Relaxed structures from a DFT study of Re on W's site beside an adatom of H in free-standing monolayer 2H-WSe2

They can include metastable forms and reference structures, such as a clean host or a free molecule. Learned potentials proposed many of the starting structures, and made any amorphous part.

A slab (HReSe72W35, charge -1, net moment 3 μB), relaxed in r2SCAN+rVV10:
109
Lattice="19.7951 0 0 -9.8975 17.143 0 0 0 19" pbc="T T F"
Se 3.315 1.911 7.245
Se 0.002 2.006 7.182
Se 1.66 4.8 7.245
Se -8.166 16.14 7.189
Se -4.913 16.178 7.245
Se 6.613 1.903 7.255
Se 9.908 1.9 7.273
Se 13.203 1.889 7.301
Se 16.496 1.865 7.324
Se 14.846 4.745 7.291
Se -1.66 4.769 7.277
Se 4.957 4.772 7.255
Se 8.257 4.764 7.269
Se 11.553 4.756 7.282
Se -3.306 7.615 7.279
Se -0.006 7.627 7.267
Se 3.3 7.634 7.263
Se 6.602 7.627 7.273
Se 9.898 7.622 7.282
Se 13.194 7.614 7.285
Se -4.955 10.469 7.279
Se -1.654 10.472 7.274
Se 1.645 10.478 7.274
Se 4.943 10.48 7.284
Se 8.239 10.484 7.301
Se 11.535 10.479 7.291
Se -6.597 13.318 7.277
Se -3.295 13.322 7.268
Se 0.001 13.326 7.274
Se 3.301 13.332 7.304
Se 6.582 13.335 7.305
Se 9.865 13.345 7.322
Se -1.636 16.181 7.264
Se 1.651 16.181 7.285
Se 4.942 16.171 7.302
Se 8.331 16.237 7.54
Re 0.312 0.189 8.831
W -1.644 2.87 8.943
W 1.649 2.896 8.895
W 4.96 2.861 8.91
W 8.252 2.854 8.928
W 11.546 2.852 8.948
W -3.3 5.715 8.947
W 0.005 5.723 8.927
W 3.305 5.728 8.92
W 6.6 5.716 8.928
W 9.901 5.713 8.941
W 13.196 5.71 8.949
W -1.654 8.57 8.938
W 1.646 8.573 8.933
W 4.944 8.568 8.938
W 8.246 8.568 8.948
W 11.546 8.567 8.949
W 14.845 8.568 8.946
W -6.596 11.425 8.947
W -3.302 11.423 8.938
W -0.006 11.424 8.94
W -8.237 14.272 8.944
W -4.939 14.283 8.927
W -1.649 14.279 8.933
W -6.567 17.121 8.896
W -3.285 17.138 8.92
W -0.004 17.137 8.938
W 14.848 2.85 8.967
W 3.286 11.415 8.951
W 6.572 11.425 8.966
W 9.894 11.427 8.967
W 8.186 14.186 9.036
W 1.633 14.277 8.951
W 4.938 14.278 8.988
W 3.286 17.118 8.966
W 6.479 17.13 9.036
Se 0.022 1.939 10.589
Se 3.306 1.907 10.554
Se 6.596 1.903 10.582
Se 9.889 1.901 10.602
Se 13.185 1.899 10.621
Se 16.507 1.928 10.638
Se -1.638 4.772 10.601
Se 1.662 4.769 10.583
Se 4.949 4.757 10.582
Se 8.245 4.757 10.594
Se 11.544 4.759 10.61
Se 14.845 4.764 10.618
Se -3.298 7.619 10.609
Se 0 7.618 10.597
Se 3.294 7.615 10.596
Se 6.593 7.61 10.602
Se 9.896 7.613 10.61
Se 13.197 7.616 10.611
Se -4.947 10.474 10.609
Se -1.655 10.472 10.603
Se 1.635 10.465 10.608
Se 4.927 10.453 10.617
Se 8.239 10.463 10.621
Se 11.551 10.469 10.617
Se -6.583 13.335 10.603
Se -3.3 13.331 10.597
Se -0.016 13.323 10.609
Se 3.268 13.313 10.623
Se 9.925 13.322 10.641
Se -8.215 16.189 10.584
Se -4.938 16.195 10.583
Se -1.656 16.185 10.597
Se 1.62 16.18 10.617
Se 6.538 13.273 10.685
Se 4.866 16.163 10.687
Se 8.184 16.151 10.731
H 7.28 15.63 11.818

A slab (HReSe72W35, charge -2), relaxed in r2SCAN+rVV10:
109
Lattice="19.7951 0 0 -9.8975 17.143 0 0 0 19" pbc="T T F"
Se -8.103 16.082 7.125
Se 3.29 1.889 7.324
Se 6.602 1.906 7.329
Se 1.637 4.743 7.35
Se -1.66 4.762 7.349
Se 4.936 4.763 7.348
Se -3.27 13.31 7.333
Se -4.896 16.174 7.314
Se -1.62 16.175 7.33
Se -0.058 1.899 7.362
Se 9.896 1.907 7.354
Se 13.177 1.905 7.377
Se 16.442 1.9 7.405
Se 8.242 4.776 7.358
Se 11.539 4.774 7.366
Se 14.831 4.766 7.385
Se -3.301 7.607 7.375
Se 0.002 7.604 7.372
Se 3.299 7.618 7.366
Se 6.597 7.636 7.369
Se 9.89 7.641 7.372
Se 13.189 7.631 7.373
Se -4.937 10.463 7.358
Se -1.635 10.461 7.361
Se 1.664 10.472 7.366
Se 4.96 10.495 7.381
Se 8.253 10.513 7.393
Se 11.536 10.498 7.371
Se -6.579 13.306 7.353
Se 0.022 13.321 7.357
Se 3.324 13.343 7.391
Se 6.627 13.389 7.421
Se 9.866 13.387 7.412
Se 1.658 16.185 7.359
Se 4.959 16.199 7.397
Se 8.338 16.307 7.59
Re -9.462 17.124 8.896
W -6.621 17.053 8.943
W 1.603 2.834 8.996
W 4.95 2.844 8.991
W 8.236 2.857 9.007
W 11.526 2.867 9.028
W 18.041 2.9 9.044
W -3.287 5.705 9.041
W -0.005 5.69 9.028
W 3.287 5.7 9.019
W 6.583 5.716 9.019
W 9.891 5.726 9.027
W 13.178 5.73 9.036
W -4.948 8.574 9.034
W -1.648 8.564 9.031
W 1.652 8.567 9.03
W 4.945 8.577 9.034
W 8.244 8.588 9.039
W 11.542 8.591 9.036
W -6.582 11.41 9.025
W -3.285 11.422 9.018
W 0.012 11.418 9.025
W 3.299 11.427 9.042
W -4.909 14.274 8.987
W -1.637 14.276 9.006
W 1.649 14.288 9.032
W -8.2 14.366 8.988
W -3.26 17.138 8.988
W -0.001 17.134 9.013
W 3.278 17.13 9.043
W 16.395 0.048 9.127
W 14.808 2.867 9.056
W 6.598 11.45 9.055
W 9.913 11.457 9.053
W 4.949 14.307 9.077
W 8.232 14.335 9.129
Se -0.072 1.799 10.61
Se 3.289 1.862 10.629
Se -6.572 13.346 10.649
Se -4.933 16.191 10.627
Se 6.587 1.894 10.659
Se 9.874 1.902 10.677
Se 13.151 1.908 10.706
Se 16.439 1.96 10.749
Se 1.64 4.708 10.682
Se 4.933 4.735 10.671
Se -1.643 4.767 10.726
Se 8.233 4.76 10.677
Se 11.529 4.77 10.695
Se 14.824 4.785 10.705
Se -3.297 7.616 10.697
Se 0.004 7.601 10.688
Se 3.294 7.602 10.69
Se 6.591 7.616 10.692
Se 9.891 7.629 10.696
Se 13.19 7.634 10.698
Se -4.931 10.479 10.694
Se -1.642 10.471 10.688
Se 1.649 10.466 10.699
Se 4.946 10.475 10.707
Se 8.257 10.495 10.709
Se 11.56 10.494 10.706
Se -3.286 13.332 10.673
Se -0.002 13.328 10.685
Se 3.285 13.33 10.711
Se 6.589 13.335 10.747
Se 9.95 13.385 10.71
Se -8.17 16.173 10.743
Se -1.646 16.18 10.673
Se 1.623 16.188 10.698
Se 4.871 16.196 10.76
Se 8.163 16.216 10.911
H 7.113 15.615 11.875

A slab (HReSe72W35, charge -2), relaxed in r2SCAN+rVV10:
109
Lattice="19.7951 0 0 -9.8975 17.143 0 0 0 19" pbc="T T F"
Se 8.198 16.169 7.115
Se 3.329 1.92 7.24
Se 6.614 1.898 7.239
Se 9.907 1.895 7.241
Se 13.208 1.893 7.248
Se 14.867 4.745 7.242
Se 1.644 4.774 7.212
Se 4.956 4.766 7.237
Se 8.256 4.758 7.23
Se 11.56 4.754 7.238
Se -3.293 7.605 7.242
Se -0.005 7.604 7.246
Se 3.297 7.614 7.233
Se 6.598 7.617 7.219
Se 9.906 7.615 7.22
Se 13.207 7.612 7.231
Se -4.95 10.48 7.229
Se -1.655 10.472 7.233
Se 1.641 10.473 7.228
Se 4.935 10.47 7.208
Se 8.247 10.468 7.194
Se 11.555 10.477 7.213
Se -3.309 13.337 7.242
Se -0.005 13.331 7.237
Se 3.295 13.339 7.224
Se 6.573 13.313 7.17
Se 9.917 13.321 7.158
Se -6.612 13.366 7.222
Se -4.959 16.19 7.216
Se -1.655 16.187 7.24
Se 1.649 16.182 7.235
Se 0.041 1.844 7.338
Se 16.515 1.854 7.296
Se -1.64 4.713 7.262
Se 4.977 16.219 7.285
Se -8.373 16.299 7.367
W 8.248 14.292 8.754
W 3.37 0.041 8.912
W -1.624 2.836 8.948
W 11.555 2.849 8.904
W 1.749 2.931 8.916
W 4.972 2.86 8.903
W 8.26 2.856 8.899
W 14.838 2.857 8.916
W -3.29 5.702 8.913
W 0.01 5.698 8.913
W 3.284 5.711 8.899
W 6.611 5.722 8.891
W 9.903 5.717 8.891
W 13.212 5.71 8.9
W -4.948 8.573 8.895
W -1.652 8.571 8.902
W 1.651 8.573 8.896
W 4.954 8.579 8.884
W 8.251 8.574 8.874
W 11.551 8.576 8.883
W -6.603 11.449 8.882
W -3.303 11.426 8.897
W -0.006 11.424 8.897
W 3.297 11.428 8.883
W 6.595 11.423 8.856
W 9.887 11.436 8.855
W -4.963 14.303 8.899
W -1.652 14.282 8.902
W 1.647 14.28 8.9
W 4.958 14.27 8.882
W 11.503 14.262 8.877
W -3.312 17.126 8.903
W 0.001 17.129 8.904
W 3.27 17.14 8.915
W 6.728 17.053 8.988
Re 9.533 17.09 8.996
Se 6.606 7.631 10.547
Se 9.899 7.63 10.546
Se 4.959 10.49 10.543
Se 8.247 10.487 10.525
Se 11.533 10.496 10.535
Se 6.648 13.357 10.5
Se 9.839 13.361 10.516
Se -8.341 16.252 10.483
Se 0.075 1.894 10.556
Se 3.341 1.923 10.58
Se 6.618 1.902 10.565
Se 9.903 1.898 10.564
Se 13.196 1.899 10.577
Se 16.481 1.903 10.598
Se -1.64 4.748 10.59
Se 1.659 4.789 10.608
Se 4.964 4.774 10.558
Se 8.256 4.767 10.557
Se 11.551 4.764 10.558
Se 14.853 4.761 10.578
Se -3.3 7.62 10.565
Se 0.002 7.619 10.561
Se 3.309 7.626 10.553
Se 13.195 7.625 10.554
Se -4.964 10.486 10.554
Se -1.655 10.476 10.564
Se 1.653 10.478 10.556
Se -3.313 13.333 10.558
Se -0.002 13.326 10.564
Se 3.314 13.327 10.552
Se -6.634 13.355 10.55
Se -4.951 16.182 10.595
Se -1.655 16.185 10.565
Se 1.638 16.173 10.579
Se 4.94 16.173 10.565
Se 8.201 16.271 10.978
H 18.159 0.4 11.885

A slab (HReSe72W35, charge -2, net moment 2 μB), relaxed in r2SCAN+rVV10:
109
Lattice="19.7951 0 0 -9.8975 17.143 0 0 0 19" pbc="T T F"
Se -0.004 2.019 7.171
Se 3.298 1.909 7.267
Se 6.605 1.9 7.284
Se 9.91 1.901 7.309
Se 13.218 1.893 7.327
Se 14.854 4.747 7.322
Se -1.66 4.776 7.301
Se 1.658 4.801 7.269
Se 4.954 4.768 7.281
Se 8.258 4.76 7.302
Se 11.559 4.754 7.315
Se -3.304 7.625 7.307
Se -0.005 7.64 7.294
Se 3.302 7.636 7.289
Se 6.605 7.624 7.306
Se 9.903 7.618 7.311
Se 13.199 7.615 7.32
Se -4.956 10.476 7.316
Se -1.651 10.484 7.308
Se 1.653 10.488 7.306
Se 4.951 10.484 7.313
Se 8.247 10.475 7.323
Se 11.541 10.477 7.328
Se -6.603 13.324 7.298
Se -3.298 13.332 7.305
Se 0.006 13.337 7.305
Se 3.315 13.344 7.334
Se 6.603 13.338 7.337
Se -8.232 16.149 7.259
Se -4.944 16.182 7.281
Se -1.642 16.187 7.3
Se 1.667 16.188 7.318
Se 16.51 1.861 7.351
Se 9.864 13.328 7.354
Se 4.99 16.186 7.356
Se 8.323 16.196 7.462
Re 0.156 0.21 8.821
W -1.6 2.858 8.948
W 1.614 2.881 8.908
W 4.953 2.859 8.935
W 0.006 5.732 8.945
W 3.307 5.729 8.944
W -6.61 17.128 8.921
W 6.596 0.001 8.951
W 8.243 2.85 8.958
W 14.859 2.85 8.993
W 11.56 2.85 8.977
W -3.297 5.725 8.973
W 6.596 5.709 8.956
W 9.905 5.713 8.971
W 13.203 5.708 8.979
W -4.943 8.572 8.978
W -1.655 8.576 8.967
W 1.653 8.577 8.959
W 4.942 8.57 8.965
W 8.254 8.564 8.976
W 11.544 8.562 8.981
W -6.596 11.44 8.98
W -3.303 11.431 8.971
W 0.002 11.437 8.97
W 3.297 11.425 8.978
W 6.59 11.424 8.988
W 9.889 11.415 8.999
W 11.549 14.248 8.972
W -4.959 14.285 8.959
W -1.645 14.286 8.965
W 1.641 14.284 8.981
W 4.964 14.277 9.016
W 0.001 17.138 8.969
W 3.308 17.134 8.99
W 8.21 14.226 9.063
W 6.61 17.112 9.062
Se 0.018 1.911 10.612
Se 3.28 1.907 10.57
Se 6.584 1.903 10.612
Se 9.892 1.902 10.627
Se 13.204 1.9 10.649
Se -1.63 4.765 10.611
Se 1.655 4.763 10.596
Se 4.942 4.754 10.607
Se 8.244 4.754 10.621
Se 11.55 4.756 10.637
Se 14.858 4.763 10.643
Se -3.292 7.624 10.64
Se 0.003 7.623 10.62
Se 3.296 7.615 10.622
Se 6.593 7.608 10.624
Se 9.897 7.609 10.641
Se 13.202 7.615 10.639
Se -4.948 10.481 10.638
Se -1.649 10.48 10.63
Se 1.645 10.471 10.632
Se 4.938 10.459 10.64
Se 11.555 10.467 10.646
Se -6.591 13.344 10.644
Se -3.304 13.343 10.624
Se -0.009 13.334 10.638
Se 3.285 13.325 10.649
Se -8.306 16.208 10.566
Se -4.975 16.202 10.607
Se -1.661 16.193 10.624
Se 1.642 16.189 10.642
Se 16.538 1.923 10.653
Se 8.24 10.455 10.653
Se 6.566 13.28 10.7
Se 9.919 13.311 10.67
Se 4.929 16.184 10.681
Se 8.191 16.124 10.864
H 7.138 15.497 11.829

A slab (HReSe72W35), relaxed in r2SCAN+rVV10:
109
Lattice="19.7951 0 0 -9.8975 17.143 0 0 0 19" pbc="T T F"
Se -8.129 16.121 7.722
Se 3.294 1.869 7.838
Se 6.593 1.896 7.83
Se 9.875 1.907 7.834
Se 13.143 1.918 7.834
Se 16.372 1.976 7.785
Se 1.631 4.717 7.835
Se 4.933 4.745 7.841
Se -1.668 4.757 7.815
Se 8.229 4.766 7.835
Se 11.518 4.778 7.832
Se 14.807 4.8 7.834
Se -3.301 7.614 7.834
Se 0.003 7.595 7.842
Se 3.297 7.603 7.837
Se 6.591 7.623 7.835
Se 9.884 7.633 7.835
Se 13.183 7.637 7.834
Se -4.93 10.465 7.833
Se -1.632 10.461 7.835
Se 1.664 10.467 7.835
Se 4.961 10.485 7.837
Se 8.254 10.498 7.841
Se 11.552 10.485 7.83
Se -6.558 13.308 7.84
Se -3.267 13.314 7.829
Se 0.021 13.324 7.835
Se 3.32 13.342 7.842
Se 6.627 13.371 7.835
Se 9.925 13.355 7.838
Se -4.907 16.168 7.84
Se -1.632 16.179 7.833
Se 1.652 16.193 7.834
Se 4.944 16.208 7.815
Se -0.041 1.813 7.909
Se 8.307 16.271 7.909
W 9.9 0 9.5
W 13.191 0.009 9.5
W 16.411 0.097 9.5
H 17.934 1.074 9.5
W 1.642 2.819 9.5
W 4.944 2.83 9.5
W 8.229 2.858 9.5
W 11.509 2.873 9.5
W 14.772 2.899 9.5
W 18.018 2.881 9.5
W -0.016 5.678 9.5
W 3.278 5.692 9.5
W 6.583 5.716 9.5
W 9.877 5.726 9.5
W 13.163 5.738 9.5
W 16.485 5.713 9.5
W -4.948 8.568 9.5
W -1.647 8.557 9.5
W 1.655 8.56 9.5
W 4.947 8.572 9.5
W 8.238 8.583 9.5
W 11.537 8.586 9.5
W -6.58 11.407 9.5
W -3.278 11.415 9.5
W 0.017 11.418 9.5
W 3.311 11.429 9.5
W 9.918 11.445 9.5
W 6.606 11.457 9.5
W -8.183 14.319 9.5
W -4.904 14.26 9.5
W -1.628 14.273 9.5
W 1.662 14.289 9.5
W 4.972 14.317 9.5
W 8.276 14.311 9.5
Re -9.583 16.961 9.5
W -6.595 17.069 9.5
W -3.272 17.137 9.5
Se -0.041 1.813 11.091
Se 8.307 16.271 11.091
Se 3.294 1.868 11.162
Se 6.593 1.895 11.17
Se 9.875 1.907 11.166
Se 13.143 1.918 11.166
Se 16.372 1.976 11.215
Se 1.631 4.717 11.166
Se 4.933 4.745 11.159
Se -1.668 4.757 11.185
Se 8.229 4.766 11.165
Se 11.518 4.778 11.168
Se 14.807 4.8 11.166
Se -3.301 7.614 11.166
Se 0.003 7.596 11.158
Se 3.297 7.603 11.163
Se 6.591 7.623 11.165
Se 9.884 7.632 11.165
Se 13.183 7.637 11.166
Se -4.93 10.465 11.167
Se -1.632 10.461 11.165
Se 1.664 10.467 11.165
Se 4.961 10.485 11.163
Se 8.254 10.498 11.159
Se 11.552 10.485 11.17
Se -6.558 13.308 11.16
Se -3.267 13.314 11.171
Se 0.021 13.324 11.165
Se 3.32 13.342 11.158
Se 6.627 13.371 11.165
Se 9.925 13.355 11.162
Se -4.907 16.168 11.16
Se -1.632 16.179 11.167
Se 1.652 16.193 11.166
Se 4.944 16.208 11.185
Se -8.129 16.121 11.278

A slab (HReSe72W35), relaxed in HSE06:
109
Lattice="19.7233 0 0 -9.8616 17.0809 0 0 0 19" pbc="T T F"
Se -8.09 16.058 7.737
Se 3.282 1.863 7.844
Se 6.568 1.889 7.836
Se 9.837 1.901 7.838
Se 13.093 1.913 7.836
Se 16.309 1.971 7.789
Se -1.664 4.744 7.818
Se 1.624 4.702 7.839
Se 4.914 4.729 7.846
Se 8.198 4.75 7.84
Se 11.475 4.762 7.837
Se 14.752 4.786 7.837
Se -3.29 7.59 7.838
Se 0.002 7.569 7.846
Se 3.285 7.576 7.842
Se 6.566 7.596 7.839
Se 9.847 7.606 7.84
Se 13.134 7.611 7.838
Se -4.912 10.428 7.838
Se -1.626 10.424 7.839
Se 1.657 10.43 7.839
Se 4.942 10.447 7.841
Se 11.51 10.447 7.835
Se 8.224 10.46 7.845
Se -6.529 13.256 7.843
Se -3.253 13.265 7.834
Se 0.021 13.276 7.839
Se 3.307 13.294 7.845
Se 6.602 13.323 7.837
Se 9.889 13.307 7.843
Se -4.883 16.107 7.843
Se -1.625 16.121 7.838
Se 1.643 16.135 7.836
Se 4.921 16.151 7.816
Se -0.044 1.805 7.918
Se 8.277 16.218 7.917
W 9.864 0.001 9.5
W 13.14 0.009 9.498
W 16.345 0.099 9.498
H 17.875 1.066 9.495
W 1.634 2.811 9.501
W 4.925 2.822 9.502
W 8.199 2.848 9.502
W 11.465 2.863 9.5
W 14.715 2.891 9.499
W 17.948 2.876 9.499
W -0.018 5.658 9.501
W 3.265 5.673 9.501
W 6.558 5.696 9.502
W 9.84 5.706 9.501
W 13.115 5.719 9.501
W 16.423 5.696 9.5
W -4.931 8.538 9.501
W -1.642 8.527 9.501
W 1.648 8.53 9.501
W 4.929 8.542 9.501
W 8.208 8.553 9.501
W 11.494 8.556 9.502
W -6.556 11.366 9.502
W -3.265 11.374 9.502
W 0.017 11.377 9.501
W 3.299 11.388 9.5
W 6.582 11.416 9.5
W 9.881 11.404 9.501
W -4.885 14.207 9.502
W -1.621 14.221 9.501
W 1.655 14.239 9.5
W -8.149 14.253 9.501
W 4.953 14.267 9.498
W 8.245 14.26 9.499
Re -9.548 16.899 9.498
W -6.557 17.011 9.501
W -3.259 17.075 9.502
Se -0.047 1.803 11.079
Se 8.277 16.219 11.079
Se 3.281 1.863 11.158
Se 6.568 1.889 11.168
Se 9.838 1.901 11.164
Se 13.094 1.912 11.162
Se 16.309 1.97 11.208
Se -1.665 4.742 11.182
Se 1.623 4.701 11.163
Se 4.914 4.729 11.158
Se 8.198 4.75 11.163
Se 11.476 4.761 11.165
Se 14.752 4.784 11.163
Se -3.29 7.588 11.164
Se 0.002 7.568 11.156
Se 3.285 7.577 11.161
Se 6.566 7.596 11.163
Se 9.847 7.606 11.163
Se 13.134 7.61 11.164
Se -4.912 10.427 11.166
Se -1.625 10.424 11.163
Se 1.658 10.43 11.162
Se 4.942 10.448 11.16
Se 11.509 10.448 11.167
Se 8.223 10.461 11.156
Se -6.531 13.257 11.16
Se -3.253 13.265 11.169
Se 0.022 13.276 11.163
Se 3.308 13.295 11.154
Se 6.602 13.324 11.161
Se 9.888 13.308 11.157
Se -4.884 16.107 11.16
Se -1.624 16.121 11.165
Se 1.645 16.135 11.163
Se 4.922 16.151 11.18
Se -8.093 16.059 11.263

A slab (HReSe72W35, charge +2), relaxed in HSE06:
109
Lattice="19.7233 0 0 -9.8616 17.0809 0 0 0 19" pbc="T T F"
Se 0.002 1.883 7.204
Se 3.281 1.894 7.19
Se 6.566 1.894 7.177
Se 9.85 1.894 7.177
Se 13.136 1.893 7.19
Se 16.417 1.899 7.183
Se -1.652 4.732 7.191
Se 1.636 4.741 7.181
Se 4.923 4.739 7.177
Se 8.208 4.739 7.177
Se 11.493 4.739 7.177
Se 14.778 4.741 7.18
Se -3.299 7.582 7.179
Se -0.011 7.584 7.178
Se 3.278 7.583 7.18
Se 6.565 7.583 7.177
Se 9.85 7.583 7.177
Se 13.137 7.584 7.178
Se -4.944 10.432 7.179
Se -1.655 10.431 7.179
Se 1.633 10.431 7.179
Se 4.919 10.426 7.182
Se 8.208 10.429 7.19
Se 11.495 10.427 7.18
Se -6.589 13.284 7.19
Se -3.299 13.279 7.178
Se -0.011 13.279 7.179
Se 3.278 13.28 7.193
Se 6.554 13.264 7.183
Se 9.854 13.268 7.183
Se -8.23 16.141 7.204
Se -4.937 16.126 7.181
Se -1.656 16.127 7.18
Se 1.627 16.128 7.182
Se 4.903 16.125 7.183
Se 8.215 16.13 7.286
W 6.563 -0.001 8.844
W 9.848 -0.001 8.843
W 4.927 2.845 8.846
W 8.208 2.841 8.842
W 11.488 2.844 8.845
W -0.005 5.689 8.846
W 3.281 5.684 8.844
W 6.565 5.687 8.842
W 9.851 5.687 8.841
W 13.135 5.687 8.842
W 16.42 5.685 8.845
W -1.655 8.531 8.841
W 1.632 8.533 8.842
W 4.923 8.528 8.843
W 8.208 8.527 8.844
W 11.493 8.531 8.842
W 14.78 8.533 8.841
W -3.301 11.382 8.841
W -0.011 11.381 8.842
W 3.277 11.374 8.847
W 13.133 11.377 8.845
W -4.938 14.232 8.846
W -1.656 14.228 8.842
W 1.627 14.231 8.847
Re 0.052 0.03 8.874
W 16.348 0.035 8.865
W 18.078 2.828 8.856
W 1.635 2.852 8.855
W 14.782 2.852 8.852
W 6.556 11.375 8.853
W 9.861 11.375 8.852
W 8.204 14.14 8.865
W 4.927 14.232 8.858
W 11.488 14.241 8.856
W -6.574 17.071 8.855
W 3.267 17.071 8.853
Se 8.214 16.13 10.349
Se 0.008 1.911 10.519
Se 3.292 1.9 10.513
Se 6.57 1.895 10.509
Se 9.847 1.895 10.509
Se 13.127 1.9 10.51
Se 16.41 1.923 10.532
Se -1.653 4.745 10.507
Se 4.926 4.742 10.509
Se 8.209 4.739 10.505
Se 11.491 4.741 10.507
Se 1.639 4.753 10.515
Se 14.774 4.751 10.513
Se -3.299 7.587 10.506
Se -0.011 7.589 10.507
Se 3.277 7.584 10.505
Se 6.565 7.58 10.508
Se 9.852 7.58 10.507
Se 13.138 7.585 10.505
Se -4.941 10.43 10.506
Se -1.656 10.431 10.503
Se 1.629 10.429 10.507
Se 4.913 10.417 10.512
Se 8.209 10.418 10.51
Se 11.502 10.419 10.512
Se 6.539 13.247 10.534
Se 9.87 13.25 10.531
Se -6.579 13.277 10.507
Se -3.295 13.276 10.507
Se -0.015 13.277 10.507
Se 3.267 13.273 10.508
Se -8.202 16.132 10.519
Se -4.925 16.123 10.514
Se -1.655 16.126 10.505
Se 1.617 16.126 10.512
Se 4.881 16.12 10.534
H 8.316 16.188 11.823

A slab (HReSe72W35, charge +1, net moment 1 μB), relaxed in HSE06:
109
Lattice="19.7233 0 0 -9.8616 17.0809 0 0 0 19" pbc="T T F"
Se 0.004 1.953 7.739
Se 3.281 1.903 7.764
Se 6.572 1.9 7.76
Se 9.864 1.897 7.76
Se 13.158 1.892 7.772
Se 16.45 1.887 7.779
Se 4.932 4.747 7.757
Se 8.219 4.742 7.762
Se 11.506 4.74 7.764
Se 14.794 4.741 7.761
Se -1.647 4.759 7.764
Se 1.646 4.767 7.757
Se -3.292 7.598 7.759
Se -0.004 7.604 7.755
Se 3.286 7.598 7.76
Se 6.576 7.588 7.771
Se 9.857 7.587 7.773
Se 13.146 7.586 7.765
Se -4.94 10.441 7.765
Se -1.649 10.446 7.759
Se 1.641 10.445 7.765
Se 4.929 10.433 7.781
Se 8.21 10.43 7.798
Se 11.497 10.43 7.785
Se -6.578 13.285 7.767
Se -3.294 13.291 7.762
Se -0.004 13.291 7.76
Se 3.287 13.289 7.783
Se 6.558 13.268 7.813
Se 9.849 13.261 7.83
Se -8.26 16.137 7.819
Se -4.945 16.138 7.762
Se -1.646 16.138 7.76
Se 1.652 16.136 7.769
Se 4.954 16.126 7.788
Se 8.285 16.107 7.882
W 3.284 0.009 9.432
W 6.567 0.003 9.422
W 9.861 0.004 9.425
Re 0.036 0.166 9.447
W 8.219 2.844 9.423
W 11.507 2.843 9.426
W -1.621 2.863 9.432
W 1.633 2.874 9.424
W 4.928 2.853 9.421
W 14.802 2.851 9.431
W -3.293 5.701 9.423
W 0.001 5.712 9.421
W 3.291 5.701 9.421
W 6.573 5.687 9.426
W 9.862 5.686 9.429
W 13.151 5.687 9.426
W -1.647 8.547 9.42
W 1.638 8.545 9.423
W 4.924 8.529 9.432
W 8.215 8.527 9.445
W 11.507 8.525 9.436
W 14.789 8.54 9.425
W -6.573 11.389 9.437
W -3.292 11.391 9.423
W -0.007 11.394 9.423
W 3.278 11.382 9.437
W -4.936 14.241 9.427
W -1.648 14.24 9.421
W 1.631 14.239 9.43
W 3.298 17.077 9.439
W 16.441 0.005 9.457
W 6.556 11.361 9.467
W 9.861 11.355 9.468
W 8.184 14.145 9.529
W 4.915 14.236 9.462
W 11.518 14.197 9.456
Se 3.287 1.913 11.086
Se 6.571 1.9 11.083
Se 9.861 1.898 11.088
Se 13.152 1.903 11.091
Se 16.446 1.917 11.1
Se 0.016 1.98 11.128
Se 4.928 4.745 11.087
Se 8.217 4.736 11.089
Se 11.508 4.738 11.089
Se 14.795 4.748 11.091
Se -1.644 4.77 11.085
Se 1.647 4.772 11.085
Se -3.288 7.598 11.086
Se -0.006 7.603 11.086
Se 3.276 7.588 11.089
Se 6.566 7.573 11.097
Se 9.865 7.573 11.099
Se 13.156 7.58 11.091
Se -4.926 10.436 11.09
Se -1.65 10.443 11.084
Se 1.627 10.437 11.09
Se 4.897 10.401 11.11
Se 8.209 10.402 11.127
Se 11.527 10.406 11.108
Se 9.971 13.215 11.147
Se -6.543 13.281 11.11
Se -3.287 13.29 11.084
Se -0.015 13.288 11.089
Se 3.245 13.281 11.104
Se -4.935 16.139 11.09
Se -1.649 16.137 11.084
Se 1.637 16.137 11.092
Se 4.932 16.144 11.12
Se -8.237 16.152 11.075
Se 8.294 16.212 11.073
Se 6.41 13.189 11.182
H 8.054 13.964 11.261
